Relaxed structures from a DFT study of F on Te's site at the coherent twin boundary on (111) in CdTe (F-43m)

They can include metastable forms and reference structures, such as a clean host or a free molecule. Learned potentials proposed many of the starting structures, and made any amorphous part.

A guest at one site (Cd120FTe119, charge +1), relaxed in r2SCAN:
240
Lattice="13.9106 -8.0313 0 0 16.0625 0 0 0 37.8799" pbc="T T T"
Te 6.954 -4.016 2.823
Te 11.59 -4.017 2.824
Te -0.001 -0.001 2.825
Te 4.636 0 2.824
Te 9.273 -0.001 2.82
Te 2.319 4.014 2.824
Te 6.955 4.015 2.823
Te 11.592 4.015 2.824
Te -0.001 8.03 2.824
Te 4.636 8.031 2.82
Te 9.273 8.032 2.824
Te 2.316 12.046 2.824
Cd 9.272 -5.354 3.765
Cd 2.318 -1.339 3.761
Cd 6.955 -1.338 3.759
Cd 11.59 -1.339 3.759
Cd -0.001 2.677 3.761
Cd 4.637 2.677 3.765
Cd 9.273 2.675 3.759
Cd 2.319 6.692 3.759
Cd 6.954 6.693 3.759
Cd 11.591 6.692 3.761
Cd -0.001 10.706 3.765
Cd 4.636 10.707 3.759
Te 9.27 -5.352 6.613
Te 2.319 -1.34 6.609
Te 6.957 -1.336 6.605
Te 11.588 -1.338 6.606
Te 0 2.679 6.609
Te 4.64 2.679 6.613
Te 9.274 2.673 6.606
Te 2.321 6.694 6.606
Te 6.952 6.695 6.606
Te 11.59 6.692 6.609
Te -0.001 10.704 6.613
Te 4.635 10.704 6.605
Cd 11.59 -6.692 7.542
Cd 4.642 -2.681 7.536
Cd 2.32 1.34 7.542
Cd -0.001 5.361 7.536
Cd 9.267 5.351 7.536
Cd -0.001 13.383 7.542
Cd 9.272 -2.675 7.553
Cd 6.957 1.338 7.553
Cd 11.59 1.336 7.553
Cd 4.637 5.356 7.553
Cd 2.32 9.368 7.553
Cd 6.952 9.369 7.553
Te 11.592 -6.692 10.401
Te 4.661 -2.69 10.393
Te 9.27 -2.671 10.409
Te 2.319 1.339 10.401
Te 6.962 1.339 10.409
Te 11.589 1.333 10.409
Te 9.25 5.341 10.393
Te 0 5.382 10.393
Te 4.64 5.36 10.409
Te 2.322 9.364 10.409
Te 6.948 9.37 10.409
Te 0 13.386 10.401
Cd 9.269 -5.351 11.326
Cd 2.346 -1.354 11.289
Cd 0 2.71 11.289
Cd 4.642 2.68 11.326
Cd 11.564 6.677 11.289
Cd 0 10.703 11.325
Cd 6.956 -1.33 11.36
Cd 11.585 -1.341 11.36
Cd 9.28 2.673 11.36
Cd 2.325 6.69 11.36
Cd 6.954 6.701 11.36
Cd 4.631 10.704 11.36
Te 9.254 -5.341 14.178
Te 2.377 -1.371 14.161
Te 6.948 -1.326 14.211
Te 11.586 -1.35 14.211
Te 0.001 2.745 14.161
Te 4.658 2.69 14.178
Te 9.288 2.679 14.211
Te 2.326 6.682 14.211
Te 6.963 6.706 14.211
Te 11.535 6.66 14.161
Te 0.001 10.686 14.177
Te 4.624 10.71 14.211
Cd 0.001 0.001 14.442
Cd 6.939 -4.004 15.146
Cd 6.973 4.027 15.145
Cd 0.001 8.013 15.145
Cd 11.548 -4.02 15.158
Cd 4.654 0.043 15.158
Cd 9.274 0.001 15.166
Cd 2.364 4.011 15.157
Cd 11.62 3.981 15.157
Cd 4.637 8.033 15.165
Cd 9.257 8.074 15.158
Cd 2.292 12.013 15.158
Te 11.673 -4.145 17.992
Te 6.982 -4.029 17.983
Te 4.485 -0.002 17.993
Te 9.275 0.002 18.005
Te 2.24 3.886 17.992
Te 6.931 4.003 17.983
Te 11.667 4.151 17.992
Te 4.638 8.032 18.005
Te 9.428 8.029 17.992
Te 0.001 8.062 17.983
Te 2.246 12.182 17.992
F 0.001 0.001 18.695
Cd 4.661 -2.689 18.924
Cd 9.34 -2.721 18.917
Cd 6.884 1.307 18.917
Cd 11.601 1.419 18.917
Cd 4.573 5.309 18.917
Cd 9.252 5.342 18.924
Cd 0.001 5.382 18.924
Cd 7.029 9.338 18.917
Cd 2.313 9.45 18.917
Cd 11.831 -6.828 19.005
Cd 2.081 1.202 19.005
Cd 0.001 13.661 19.005
Te 6.942 1.325 21.75
Te 11.588 1.36 21.75
Te 4.618 5.35 21.75
Te 2.326 9.391 21.75
Te 6.971 9.356 21.75
Te 11.644 -6.721 21.799
Te 4.646 -2.681 21.76
Te 9.295 -2.681 21.75
Te 2.269 1.31 21.8
Te 0.001 5.364 21.76
Te 9.267 5.351 21.76
Te 0.001 13.445 21.799
Cd 9.286 -5.359 22.688
Cd 6.969 -1.351 22.713
Cd 11.599 -1.32 22.713
Cd 4.628 2.672 22.688
Cd 9.258 2.674 22.713
Cd 2.315 6.711 22.713
Cd 6.944 6.681 22.713
Cd 0.002 10.721 22.688
Cd 4.656 10.705 22.713
Cd 2.353 -1.356 22.779
Cd 0.001 2.716 22.779
Cd 11.561 6.675 22.779
Te 9.285 -5.36 25.525
Te 6.963 -1.343 25.543
Te 11.595 -1.331 25.543
Te 4.628 2.671 25.525
Te 9.268 2.675 25.543
Te 2.318 6.701 25.543
Te 6.95 6.688 25.543
Te 0.001 10.721 25.525
Te 4.645 10.706 25.543
Te 2.327 -1.343 25.591
Te 0.001 2.686 25.591
Te 11.585 6.688 25.591
Cd 6.968 -4.022 26.497
Cd 11.58 -4.003 26.515
Cd 0.001 0 26.523
Cd 4.655 0.005 26.515
Cd 9.275 0 26.506
Cd 2.332 4.029 26.515
Cd 6.945 4.009 26.497
Cd 11.589 3.998 26.515
Cd 0.001 8.044 26.497
Cd 4.638 8.032 26.507
Cd 9.257 8.036 26.515
Cd 2.324 12.03 26.515
Te 6.958 -4.017 29.336
Te 11.588 -4.013 29.35
Te 4.642 0.002 29.35
Te 9.274 0 29.343
Te 2.323 4.018 29.35
Te 6.953 4.014 29.336
Te 11.592 4.01 29.35
Te 0 8.034 29.336
Te 4.637 8.031 29.343
Te 9.27 8.033 29.35
Te 2.319 12.042 29.35
Te 0 0 29.358
Cd 9.271 -5.353 30.302
Cd 2.323 -1.341 30.296
Cd 6.959 -1.343 30.296
Cd 11.594 -1.334 30.296
Cd 0 2.681 30.296
Cd 4.64 2.678 30.302
Cd 9.269 2.676 30.296
Cd 2.317 6.697 30.296
Cd 6.952 6.688 30.296
Cd 11.588 6.69 30.296
Cd 0 10.705 30.302
Cd 4.642 10.707 30.296
Te 9.274 -5.355 33.135
Te 2.32 -1.34 33.132
Te 6.956 -1.341 33.131
Te 11.593 -1.338 33.131
Te 0 2.678 33.132
Te 4.636 2.676 33.135
Te 9.271 2.676 33.131
Te 2.317 6.694 33.131
Te 6.954 6.69 33.131
Te 11.59 6.691 33.132
Te 0 10.708 33.135
Te 4.639 10.707 33.131
Cd 11.593 -6.694 34.078
Cd 4.638 -2.679 34.08
Cd 9.275 -2.677 34.078
Cd 2.317 1.337 34.078
Cd 6.955 1.336 34.078
Cd 11.59 1.339 34.078
Cd 0 5.355 34.08
Cd 4.635 5.354 34.078
Cd 9.272 5.352 34.08
Cd 2.32 9.37 34.078
Cd 6.955 9.367 34.078
Cd 0 13.386 34.078
Te 11.592 -6.694 36.917
Te 4.636 -2.678 36.919
Te 9.273 -2.678 36.917
Te 2.317 1.337 36.917
Te 6.954 1.337 36.917
Te 11.591 1.338 36.917
Te -0.001 5.353 36.919
Te 4.635 5.353 36.917
Te 9.273 5.353 36.919
Te 2.318 9.37 36.917
Te 6.955 9.368 36.917
Te -0.001 13.385 36.917
Cd 6.955 -4.017 37.859
Cd 11.591 -4.017 37.861
Cd -0.001 -0.001 37.861
Cd 4.635 -0.001 37.861
Cd 9.273 -0.001 37.857
Cd 2.317 4.014 37.86
Cd 6.954 4.014 37.859
Cd 11.592 4.015 37.86
Cd -0.001 8.031 37.86
Cd 4.636 8.03 37.857
Cd 9.273 8.031 37.861
Cd 2.317 12.046 37.861

A guest at one site (Cd120FTe119, charge +1), relaxed in r2SCAN:
240
Lattice="13.9106 -8.0313 0 0 16.0625 0 0 0 37.8799" pbc="T T T"
Cd 9.277 0 0.001
Cd 4.64 8.033 0.001
Te 11.588 -4.019 2.837
Te 4.632 -0.005 2.835
Te 9.268 -0.007 2.846
Te 13.904 0 2.838
Te 2.312 4.013 2.835
Te 6.947 4.01 2.837
Te 11.587 4.014 2.837
Te 4.628 8.029 2.846
Te 9.27 8.027 2.837
Te 13.906 8.028 2.839
Te 2.314 12.045 2.837
Te 6.953 12.04 2.838
Cd 13.906 -5.357 3.78
Cd 6.946 -1.347 3.784
Cd 11.591 -1.344 3.786
Cd 4.627 2.671 3.78
Cd 9.268 2.674 3.776
Cd 13.905 2.677 3.782
Cd 2.307 6.688 3.783
Cd 6.951 6.688 3.776
Cd 11.587 6.689 3.783
Cd 4.632 10.709 3.786
Cd 9.272 10.702 3.782
Cd 2.314 14.721 3.78
Te 13.898 -5.366 6.629
Te 6.928 -1.356 6.632
Te 11.588 -1.355 6.635
Te 4.613 2.663 6.627
Te 9.261 2.672 6.624
Te 13.897 2.676 6.629
Te 2.29 6.679 6.631
Te 6.945 6.685 6.623
Te 11.58 6.686 6.633
Te 4.62 10.713 6.635
Te 9.265 10.697 6.629
Te 2.302 14.719 6.629
Cd 6.94 1.327 7.548
Cd 4.62 5.347 7.548
Cd 9.257 -2.684 7.56
Cd 13.895 -2.704 7.606
Cd 2.295 1.325 7.587
Cd 11.579 1.327 7.56
Cd 9.262 5.347 7.576
Cd 13.899 5.352 7.579
Cd 2.304 9.359 7.56
Cd 6.939 9.364 7.56
Cd 11.584 9.361 7.579
Cd 4.606 13.385 7.606
Te 9.243 -2.687 10.415
Te 6.932 1.322 10.402
Te 11.573 1.316 10.415
Te 4.611 5.344 10.402
Te 9.262 5.348 10.434
Te 13.892 5.341 10.44
Te 2.294 9.348 10.415
Te 6.926 9.366 10.415
Te 11.571 9.361 10.44
Te 13.887 -2.742 10.469
Te 2.289 1.322 10.45
Te 4.568 13.398 10.469
Cd 6.924 -1.351 11.349
Cd 11.57 -1.363 11.348
Cd 4.623 2.67 11.331
Cd 9.25 2.657 11.333
Cd 2.291 6.672 11.349
Cd 6.926 6.683 11.333
Cd 4.604 10.702 11.348
Cd 13.889 2.654 11.352
Cd 11.585 6.689 11.369
Cd 9.242 10.702 11.352
Cd 13.886 -5.418 11.457
Cd 2.25 14.736 11.456
Te 6.912 -1.354 14.199
Te 11.566 -1.361 14.199
Te 9.227 2.634 14.182
Te 4.63 2.674 14.181
Te 13.895 2.661 14.199
Te 2.283 6.664 14.199
Te 6.895 6.675 14.182
Te 11.523 6.654 14.237
Te 4.604 10.698 14.199
Te 9.251 10.703 14.199
Te 13.881 -5.472 14.341
Te 2.201 14.758 14.341
Cd 11.573 -4.022 15.142
Cd 4.599 0.008 15.102
Cd 9.24 -0.034 15.143
Cd 13.881 -0.016 15.132
Cd 2.306 3.98 15.102
Cd 6.946 4.011 15.145
Cd 11.543 3.952 15.101
Cd 4.59 8.02 15.142
Cd 9.193 8.021 15.102
Cd 2.303 12.035 15.142
Cd 6.926 12.03 15.132
Cd 13.74 7.934 15.388
F 13.31 7.685 17.747
Te 11.55 4.043 17.941
Te 9.276 7.982 17.941
Te 11.671 -4.156 17.982
Te 6.973 -3.999 17.976
Te 4.716 -0.031 17.961
Te 9.348 -0.043 17.983
Te 6.92 3.996 17.986
Te 2.331 4.1 17.962
Te 0.023 8.039 17.976
Te 4.636 8.118 17.983
Te 2.236 12.187 17.982
Cd 13.771 5.553 18.771
Cd 11.694 9.15 18.771
Cd 9.347 -2.746 18.925
Cd 7.052 1.31 18.936
Cd 11.637 1.364 18.934
Cd 9.222 5.325 18.941
Cd 4.66 5.453 18.936
Cd 6.998 9.397 18.934
Cd 2.295 9.468 18.925
Cd 13.883 -2.658 18.961
Cd 4.639 13.353 18.961
Cd 2.919 1.686 19.164
Te 11.7 -6.731 21.622
Te 0.02 13.499 21.622
Te 4.691 -2.672 21.778
Te 9.334 -2.674 21.755
Te 6.991 1.348 21.769
Te 2.358 1.362 21.842
Te 11.626 1.383 21.762
Te 0.031 5.398 21.778
Te 4.663 5.381 21.769
Te 9.301 5.37 21.769
Te 2.351 9.421 21.754
Te 7.011 9.377 21.761
Cd 9.374 -5.374 22.642
Cd 0.032 10.806 22.642
Cd 13.907 -5.303 22.708
Cd 7.018 -1.331 22.722
Cd 11.621 -1.292 22.729
Cd 9.301 2.699 22.732
Cd 2.356 6.744 22.722
Cd 6.988 6.706 22.732
Cd 11.621 6.71 22.725
Cd 4.692 10.71 22.729
Cd 2.361 14.696 22.708
Cd 4.707 2.718 22.769
Te 9.335 -5.352 25.489
Te 2.342 -1.324 25.534
Te 6.993 -1.331 25.549
Te 0.024 2.69 25.534
Te 2.343 6.722 25.549
Te 11.621 6.71 25.543
Te 0.033 10.761 25.488
Te 11.621 -1.312 25.555
Te 4.672 2.698 25.583
Te 9.303 2.694 25.559
Te 6.984 6.709 25.559
Te 4.675 10.72 25.555
Cd 7.016 -4.02 26.482
Cd 11.62 -3.995 26.505
Cd 0.027 0.016 26.507
Cd 4.668 0.002 26.503
Cd 9.301 0.018 26.52
Cd 2.336 4.042 26.503
Cd 6.996 4.039 26.533
Cd 11.628 4.029 26.506
Cd 4.666 8.046 26.52
Cd 0.027 8.086 26.482
Cd 9.303 8.055 26.505
Cd 2.35 12.061 26.505
Te 6.987 -4.009 29.325
Te 11.613 -4.002 29.341
Te 0.023 0.013 29.342
Te 4.658 0.008 29.341
Te 2.336 4.03 29.341
Te 11.618 4.028 29.342
Te 9.298 8.046 29.342
Te 0.022 8.055 29.325
Te 2.342 12.058 29.341
Te 9.294 0.013 29.354
Te 6.979 4.029 29.365
Te 4.658 8.042 29.354
Cd 9.298 -5.341 30.305
Cd 2.34 -1.329 30.299
Cd 6.976 -1.336 30.296
Cd 11.621 -1.321 30.293
Cd 0.019 2.69 30.299
Cd 4.653 2.686 30.299
Cd 9.301 2.69 30.307
Cd 2.331 6.709 30.296
Cd 6.981 6.71 30.307
Cd 11.614 6.705 30.298
Cd 0.024 10.722 30.305
Cd 4.666 10.724 30.293
Te 9.287 -5.346 33.138
Te 2.331 -1.332 33.134
Te 6.968 -1.334 33.132
Te 11.608 -1.331 33.13
Te 0.012 2.684 33.134
Te 4.649 2.683 33.135
Te 9.29 2.684 33.141
Te 2.329 6.7 33.132
Te 6.97 6.702 33.141
Te 11.605 6.699 33.134
Te 0.014 10.715 33.138
Te 4.652 10.717 33.13
Cd 11.605 -6.687 34.087
Cd 4.649 -2.671 34.087
Cd 9.288 -2.667 34.085
Cd 2.33 1.345 34.086
Cd 6.968 1.343 34.084
Cd 11.607 1.343 34.09
Cd 0.012 5.361 34.087
Cd 4.648 5.362 34.084
Cd 9.287 5.361 34.09
Cd 2.335 9.376 34.085
Cd 6.967 9.379 34.09
Cd 0.012 13.393 34.086
Te 11.597 -6.691 36.926
Te 4.642 -2.676 36.926
Te 9.279 -2.674 36.925
Te 2.322 1.34 36.926
Te 6.961 1.338 36.925
Te 11.595 1.339 36.93
Te 0.004 5.357 36.926
Te 4.641 5.358 36.925
Te 9.277 5.355 36.929
Te 2.324 9.371 36.926
Te 6.958 9.371 36.93
Te 0.005 13.388 36.926
Cd 6.961 -4.014 37.874
Cd 11.596 -4.014 37.873
Cd 0.004 0.001 37.875
Cd 4.641 0.001 37.871
Cd 2.323 4.018 37.871
Cd 6.957 4.016 37.872
Cd 11.597 4.017 37.873
Cd 0.005 8.034 37.873
Cd 9.278 8.033 37.873
Cd 2.323 12.048 37.873

A guest at one site (Cd120FTe119, charge +1), relaxed in r2SCAN:
240
Lattice="13.9106 -8.0313 0 0 16.0625 0 0 0 37.8799" pbc="T T T"
Te 11.593 -4.033 2.831
Te 4.637 -0.018 2.831
Te 9.279 -0.021 2.837
Te 2.318 3.998 2.831
Te 6.953 3.995 2.831
Te 11.592 4 2.832
Te 0 8.015 2.834
Te 4.632 8.01 2.837
Te 9.274 8.013 2.831
Te 2.319 12.031 2.832
Te 6.957 12.026 2.831
Te 0 16.045 2.833
Cd 6.956 -1.359 3.768
Cd 11.598 -1.36 3.782
Cd 0 2.659 3.772
Cd 4.634 2.657 3.774
Cd 9.274 2.659 3.771
Cd 2.313 6.672 3.782
Cd 6.955 6.672 3.768
Cd 11.592 6.676 3.775
Cd 0 10.693 3.772
Cd 4.637 10.69 3.771
Cd 9.277 10.689 3.774
Cd 2.319 14.708 3.775
Te 6.954 -1.368 6.613
Te 11.607 -1.373 6.629
Te 0.001 2.648 6.619
Te 4.63 2.649 6.619
Te 9.277 2.651 6.616
Te 2.306 6.658 6.629
Te 6.959 6.663 6.613
Te 11.594 6.67 6.621
Te 0.001 10.686 6.617
Te 4.636 10.683 6.616
Te 9.282 10.681 6.619
Te 2.319 14.701 6.621
Cd 6.954 1.311 7.544
Cd 4.637 5.33 7.55
Cd 6.958 9.342 7.543
Cd 9.276 -2.701 7.55
Cd 2.313 1.312 7.572
Cd 11.595 1.309 7.553
Cd 0.001 5.307 7.602
Cd 9.278 5.328 7.561
Cd 2.317 9.34 7.553
Cd 11.6 9.343 7.572
Cd 0.001 13.362 7.561
Cd 4.634 13.36 7.562
Te 9.275 -2.703 10.404
Te 2.313 1.31 10.431
Te 6.953 1.305 10.396
Te 11.598 1.299 10.407
Te 4.638 5.328 10.403
Te 9.287 5.327 10.416
Te 2.315 9.33 10.407
Te 6.96 9.336 10.396
Te 11.6 9.341 10.431
Te 0.001 13.354 10.416
Te 4.626 13.358 10.417
Te 0.001 5.265 10.464
Cd 6.954 -1.371 11.334
Cd 11.6 -1.377 11.34
Cd 9.274 2.641 11.32
Cd 4.643 2.651 11.328
Cd 2.313 6.654 11.34
Cd 6.959 6.66 11.334
Cd 0.001 10.674 11.344
Cd 4.639 10.672 11.32
Cd 9.27 10.682 11.328
Cd 11.605 6.667 11.362
Cd 2.308 14.698 11.362
Cd 0.001 2.591 11.463
Te 6.955 -1.368 14.185
Te 11.604 -1.384 14.192
Te 9.255 2.622 14.168
Te 4.647 2.67 14.181
Te 2.308 6.647 14.192
Te 11.579 6.648 14.22
Te 6.956 6.663 14.185
Te 0.001 10.685 14.191
Te 4.657 10.653 14.169
Te 9.265 10.701 14.181
Te 2.334 14.679 14.221
Te 0.001 2.494 14.341
Cd 11.608 -4.069 15.089
Cd 4.646 -0.002 15.082
Cd 9.28 -0.047 15.122
Cd 2.304 3.962 15.089
Cd 6.973 3.993 15.132
Cd 11.558 3.955 15.101
Cd 0 8.01 15.121
Cd 4.631 7.984 15.122
Cd 9.266 8.029 15.081
Cd 2.354 11.987 15.101
Cd 6.939 12.025 15.132
Cd 0.001 15.838 15.306
F 0.001 15.324 17.458
Te 4.685 -0.033 17.947
Te 11.574 4.051 17.94
Te 9.226 7.998 17.947
Te 2.337 12.082 17.94
Te 6.976 -4.003 17.977
Te 11.606 -3.948 17.957
Te 9.299 0.039 17.967
Te 6.935 4.029 17.977
Te 2.304 4.082 17.957
Te 0 8.052 17.969
Te 4.611 8.07 17.966
Cd 0 13.485 18.679
Cd 9.265 -2.615 18.934
Cd 6.988 1.353 18.929
Cd 11.615 1.384 18.93
Cd 4.645 5.415 18.934
Cd 2.296 9.415 18.93
Cd 6.923 9.384 18.929
Cd 9.259 5.324 18.96
Cd 0 5.411 18.992
Cd 4.652 13.355 18.959
Cd 11.074 -6.391 19.135
Cd 2.836 1.64 19.136
Te 0 13.496 21.564
Te 11.604 -6.667 21.831
Te 4.651 -2.653 21.778
Te 9.281 -2.644 21.769
Te 2.306 1.365 21.832
Te 6.944 1.367 21.765
Te 11.593 1.398 21.76
Te -0.001 5.434 21.8
Te 4.628 5.387 21.768
Te 9.258 5.379 21.779
Te 2.317 9.429 21.759
Te 6.966 9.398 21.765
Cd 0 10.831 22.635
Cd 6.966 -1.303 22.735
Cd 11.571 -1.267 22.74
Cd 9.262 2.7 22.731
Cd -0.001 2.782 22.742
Cd 6.943 6.728 22.735
Cd 11.604 6.665 22.706
Cd 2.338 6.764 22.74
Cd 4.647 10.731 22.73
Cd 2.305 14.696 22.706
Cd 9.256 -5.308 22.765
Cd 4.654 2.724 22.765
Te 2.311 -1.316 25.532
Te 11.599 6.716 25.532
Te -0.001 10.77 25.483
Te 9.274 -5.322 25.58
Te 6.956 -1.312 25.561
Te 11.59 -1.298 25.563
Te -0.001 2.705 25.563
Te 4.635 2.709 25.58
Te 9.272 2.703 25.558
Te 2.319 6.733 25.563
Te 6.953 6.719 25.561
Te 4.637 10.735 25.558
Cd 6.946 -3.986 26.529
Cd 11.596 -3.975 26.524
Cd -0.001 0.019 26.511
Cd 4.631 0.019 26.508
Cd 9.268 0.031 26.529
Cd 6.963 4.045 26.529
Cd 11.598 4.039 26.507
Cd 2.313 4.056 26.524
Cd -0.001 8.101 26.484
Cd 4.641 8.063 26.529
Cd 9.279 8.05 26.508
Cd 2.311 12.071 26.507
Te -0.001 0.017 29.345
Te 4.631 0.015 29.345
Te 11.594 4.032 29.342
Te 9.278 8.046 29.345
Te -0.001 8.061 29.326
Te 2.315 12.063 29.342
Te 6.954 -3.998 29.361
Te 11.593 -3.994 29.357
Te 9.27 0.018 29.361
Te 2.316 4.037 29.357
Te 6.955 4.033 29.361
Te 4.638 8.049 29.361
Cd 9.275 -5.34 30.305
Cd 2.316 -1.325 30.303
Cd 6.949 -1.32 30.309
Cd 11.599 -1.313 30.3
Cd -0.001 2.693 30.306
Cd 4.634 2.691 30.305
Cd 9.277 2.696 30.308
Cd 2.309 6.718 30.3
Cd 6.96 6.711 30.309
Cd 11.593 6.706 30.303
Cd -0.001 10.727 30.306
Cd 4.632 10.727 30.308
Te 9.273 -5.351 33.138
Te 2.318 -1.335 33.136
Te 6.954 -1.333 33.141
Te 11.595 -1.332 33.134
Te 0 2.68 33.139
Te 4.637 2.681 33.138
Te 9.276 2.683 33.14
Te 2.315 6.699 33.134
Te 6.956 6.699 33.141
Te 11.592 6.696 33.136
Te 0 10.713 33.138
Te 4.634 10.714 33.14
Cd 11.592 -6.69 34.088
Cd 4.636 -2.673 34.09
Cd 9.276 -2.672 34.083
Cd 2.319 1.341 34.087
Cd 6.957 1.344 34.089
Cd 11.593 1.342 34.09
Cd 0 5.357 34.087
Cd 4.634 5.359 34.083
Cd 9.274 5.359 34.09
Cd 2.317 9.373 34.09
Cd 6.953 9.376 34.089
Cd 0 13.389 34.087
Te 9.275 -2.684 36.922
Te 2.318 1.331 36.925
Te 6.958 1.33 36.927
Te 11.593 1.331 36.927
Te 0 5.347 36.925
Te 4.636 5.347 36.922
Te 9.273 5.347 36.927
Te 2.318 9.363 36.927
Te 6.953 9.362 36.927
Te 11.592 9.362 36.925
Te 0 13.378 36.924
Te 4.637 13.378 36.927
Cd 11.592 -4.023 37.869
Cd 4.637 -0.007 37.87
Cd 9.276 -0.01 37.875
Cd 2.319 4.008 37.869
Cd 6.954 4.007 37.869
Cd 11.593 4.008 37.871
Cd 0 8.023 37.872
Cd 4.635 8.022 37.875
Cd 9.274 8.024 37.87
Cd 2.318 12.04 37.871
Cd 6.957 12.039 37.87
Cd 0 16.054 37.871
